Relaxed surfaces of Zr4SiC2 (Cmcm)

Miller indices refer to the conventional cell with roughly a = 3.4 Å, b = 11.3 Å, c = 11.7 Å. A slab's termination, or an adsorbate's site, needn't be the most stable one. Unless it was free, the lattice is the bulk crystal's, which may come from another functional.

A (130) slab with O added as an adsorbate (C12OSi6Zr24), relaxed in RPBE with the first 22 atoms held:
43
Lattice="7.674 0 0 0 11.7738 0 0 0 21.755" pbc="T T F"
Si 7.425 8.83 6.078
Zr 2.382 8.83 6.477
Zr 5.233 7.167 6.72
Zr 5.233 10.494 6.72
C 3.012 6.683 6.913
C 3.012 10.978 6.913
Zr 0.63 5.996 7.242
Zr 0.63 11.665 7.242
C 5.968 0.725 7.266
C 5.968 5.162 7.266
Si 1.555 2.943 7.473
Zr 3.753 1.227 7.653
Zr 6.576 2.943 7.686
Zr 3.753 4.66 7.653
Zr 0.078 8.83 8.86
Si 5.1 8.83 8.911
Zr 2.877 7.205 9.216
Zr 2.877 10.456 9.216
C 0.607 6.609 9.389
C 0.607 11.052 9.389
Zr 5.998 0 9.627
Zr 5.998 5.887 9.627
C 3.713 0.723 9.871
C 3.713 5.164 9.871
Zr 1.444 1.313 10.033
Zr 1.444 4.574 10.033
Si 6.899 2.944 10.349
Zr 4.256 2.943 10.363
Zr 0.539 7.101 11.613
Zr 5.389 8.83 11.569
Zr 0.539 10.559 11.613
Si 2.74 8.831 11.78
Zr 3.711 0.138 12.012
Zr 3.711 5.749 12.012
C 6.022 6.623 11.999
C 6.021 11.037 12
C 1.338 0.77 12.256
C 1.337 5.116 12.256
Zr 6.797 1.347 12.612
Zr 6.797 4.539 12.612
Zr 1.808 2.943 12.877
Si 4.464 2.944 13.06
O 7.665 2.942 13.793

A (130) slab with O added as an adsorbate (C12OSi6Zr24), relaxed in RPBE with the first 22 atoms held:
43
Lattice="7.674 0 0 0 11.7738 0 0 0 21.755" pbc="T T F"
Si 7.425 8.83 6.078
Zr 2.382 8.83 6.477
Zr 5.233 7.167 6.72
Zr 5.233 10.494 6.72
C 3.012 6.683 6.913
C 3.012 10.978 6.913
Zr 0.63 5.996 7.242
Zr 0.63 11.665 7.242
C 5.968 0.725 7.266
C 5.968 5.162 7.266
Si 1.555 2.943 7.473
Zr 3.753 1.227 7.653
Zr 6.576 2.943 7.686
Zr 3.753 4.66 7.653
Zr 0.078 8.83 8.86
Si 5.1 8.83 8.911
Zr 2.877 7.205 9.216
Zr 2.877 10.456 9.216
C 0.607 6.609 9.389
C 0.607 11.052 9.389
Zr 5.998 0 9.627
Zr 5.998 5.887 9.627
C 3.705 0.727 9.864
C 3.705 5.16 9.864
Zr 1.436 1.308 10.05
Zr 1.436 4.578 10.049
Si 6.885 2.943 10.341
Zr 4.228 2.943 10.386
Zr 5.534 8.83 11.626
Zr 0.559 7.156 11.675
Si 2.865 8.83 11.73
Zr 0.559 10.504 11.675
C 5.946 6.455 11.923
C 5.947 11.204 11.923
Zr 3.692 0.083 12.002
Zr 3.692 5.801 12.002
C 1.32 0.801 12.359
C 1.319 5.084 12.359
Zr 6.776 1.302 12.54
Zr 6.776 4.583 12.54
O 7.369 8.829 12.621
Zr 1.951 2.943 12.798
Si 4.57 2.943 13.182
